Relaxed crystal structures

BaCu11 (I41/amd), relaxed in r2SCAN:
{"group": "I4_1/amd", "origin": 1, "cell": {"a": 10.144, "c": 6.612}, "sites": [["Ba", "4a", 0, 0, 0], ["Cu", "4b", 0, 0, 0.5], ["Cu", "8d", 0, 0.25, 0.625], ["Cu", "32i", 0.1266, 0.2074, 0.3189]]}

Ba2La2Cu13 (R-3m), relaxed in r2SCAN:
{"group": "R-3m", "cell": {"a": 5.051, "c": 50.636}, "sites": [["La", "6c", 0, 0, 0.0422], ["Ba", "6c", 0, 0, 0.1253], ["Cu", "9e", 0.5, 0, 0], ["Cu", "6c", 0, 0, 0.3735], ["Cu", "6c", 0, 0, 0.2932], ["Cu", "18h", 0.5001, 0.4999, 0.0808]]}

La2Cu3O2 (P-3m1), relaxed in r2SCAN:
{"group": "P-3m1", "cell": {"a": 4.116, "c": 8.37}, "sites": [["La", "2d", "1/3", "2/3", 0.3172], ["O", "2d", "1/3", "2/3", 0.6077], ["Cu", "1a", 0, 0, 0], ["Cu", "2d", "1/3", "2/3", 0.9645]]}

LaO (Fm-3m), relaxed in SCAN:
{"group": "Fm-3m", "cell": {"a": 5.136}, "sites": [["La", "4a", 0, 0, 0], ["O", "4b", 0.5, 0.5, 0.5]]}

Ba26LaO27 (Fm-3m), relaxed in r2SCAN:
{"group": "Fm-3m", "cell": {"a": 16.575}, "sites": [["La", "4a", 0, 0, 0], ["Ba", "48h", 0, 0.1665, 0.1665], ["Ba", "24e", 0.3338, 0, 0], ["Ba", "32f", 0.3331, 0.3331, 0.3331], ["O", "24e", 0.1515, 0, 0], ["O", "32f", 0.1662, 0.1662, 0.1662], ["O", "48i", 0.5, 0.3343, 0.3343], ["O", "4b", 0.5, 0.5, 0.5]]}

Ba24LaO25 (I4/m), relaxed in SCAN:
{"group": "I4/m", "cell": {"a": 8.721, "c": 27.602}, "sites": [["La", "2a", 0, 0, 0], ["Ba", "8h", 0.3959, 0.2, 0], ["Ba", "16i", 0.2992, 0.9, 0.1002], ["Ba", "4e", 0, 0, 0.3997], ["Ba", "4e", 0, 0, 0.2013], ["Ba", "16i", 0.4, 0.1995, 0.2], ["O", "8h", 0.2722, 0.9063, 0], ["O", "2b", 0, 0, 0.5], ["O", "4e", 0, 0, 0.0897], ["O", "16i", 0.4021, 0.1988, 0.0989], ["O", "16i", 0.2973, 0.8994, 0.1998], ["O", "4e", 0, 0, 0.2987]]}

Ba6LaO7 (I4/mmm), relaxed in SCAN:
{"group": "I4/mmm", "cell": {"a": 3.863, "c": 38.563}, "sites": [["La", "2a", 0, 0, 0], ["Ba", "4e", 0, 0, 0.4291], ["Ba", "4e", 0, 0, 0.1442], ["Ba", "4e", 0, 0, 0.2853], ["O", "2b", 0, 0, 0.5], ["O", "4e", 0, 0, 0.0612], ["O", "4e", 0, 0, 0.3592], ["O", "4e", 0, 0, 0.2129]]}

Ba24LaO25 (I4/m), relaxed in r2SCAN:
{"group": "I4/m", "cell": {"a": 8.734, "c": 27.63}, "sites": [["La", "2a", 0, 0, 0], ["Ba", "8h", 0.3964, 0.2, 0], ["Ba", "16i", 0.2993, 0.9, 0.1002], ["Ba", "4e", 0, 0, 0.3998], ["Ba", "4e", 0, 0, 0.2012], ["Ba", "16i", 0.4002, 0.1996, 0.2], ["O", "8h", 0.2729, 0.9061, 0], ["O", "2b", 0, 0, 0.5], ["O", "4e", 0, 0, 0.0898], ["O", "16i", 0.402, 0.199, 0.0987], ["O", "16i", 0.298, 0.9004, 0.1996], ["O", "4e", 0, 0, 0.2985]]}

Ba24LaO25 (C2), relaxed in r2SCAN:
{"group": "I2", "cell": {"a": 8.774, "b": 28.042, "c": 8.872, "beta": 89.56}, "sites": [["La", "2a", 0, 0.0043, 0], ["Ba", "2a", 0, 0.2078, 0], ["Ba", "2a", 0, 0.3969, 0], ["Ba", "2a", 0, 0.607, 0], ["Ba", "2a", 0, 0.8028, 0], ["Ba", "4c", 0.3637, 0.0104, 0.1772], ["Ba", "4c", 0.8122, -0.0009, 0.3913], ["Ba", "4c", 0.2984, 0.1037, 0.8884], ["Ba", "4c", 0.1038, 0.1054, 0.3207], ["Ba", "4c", 0.3044, 0.9025, 0.8977], ["Ba", "4c", 0.1033, 0.9005, 0.2969], ["Ba", "4c", 0.3983, 0.2014, 0.1969], ["Ba", "4c", 0.798, 0.2044, 0.3967], ["Ba", "4c", 0.3972, 0.802, 0.1961], ["Ba", "4c", 0.8048, 0.8024, 0.3983], ["O", "2a", 0, 0.2992, 0], ["O", "2a", 0, 0.7022, 0], ["O", "2a", 0, 0.9032, 0], ["O", "4c", 0.1341, 0.0657, 0.0851], ["O", "4c", 0.2849, 0.9943, 0.8934], ["O", "4c", 0.0938, 0.9917, 0.3142], ["O", "4c", 0.4258, 0.104, 0.2143], ["O", "4c", 0.799, 0.0981, 0.3961], ["O", "4c", 0.3984, 0.8968, 0.2029], ["O", "4c", 0.7933, 0.8976, 0.3994], ["O", "4c", 0.2925, 0.2016, 0.8994], ["O", "4c", 0.097, 0.2013, 0.2954], ["O", "4c", 0.2985, 0.7978, 0.9003], ["O", "4c", 0.0986, 0.7979, 0.2989]]}

Ba24LaO25 (R-3m), relaxed in r2SCAN:
{"group": "R-3m", "cell": {"a": 19.533, "c": 9.568}, "sites": [["La", "3a", 0, 0, 0], ["Ba", "18f", 0.1996, 0, 0], ["Ba", "18f", 0.3997, 0, 0], ["Ba", "18h", 0.1996, 0.8004, 0.0016], ["Ba", "18h", 0.3999, 0.6001, -0.0008], ["O", "3b", 0, 0, 0.5], ["O", "18g", 0.1991, 0, 0.5], ["O", "18g", 0.4016, 0, 0.5], ["O", "18h", 0.1987, 0.8013, 0.5025], ["O", "18h", 0.3938, 0.6062, 0.5155]]}
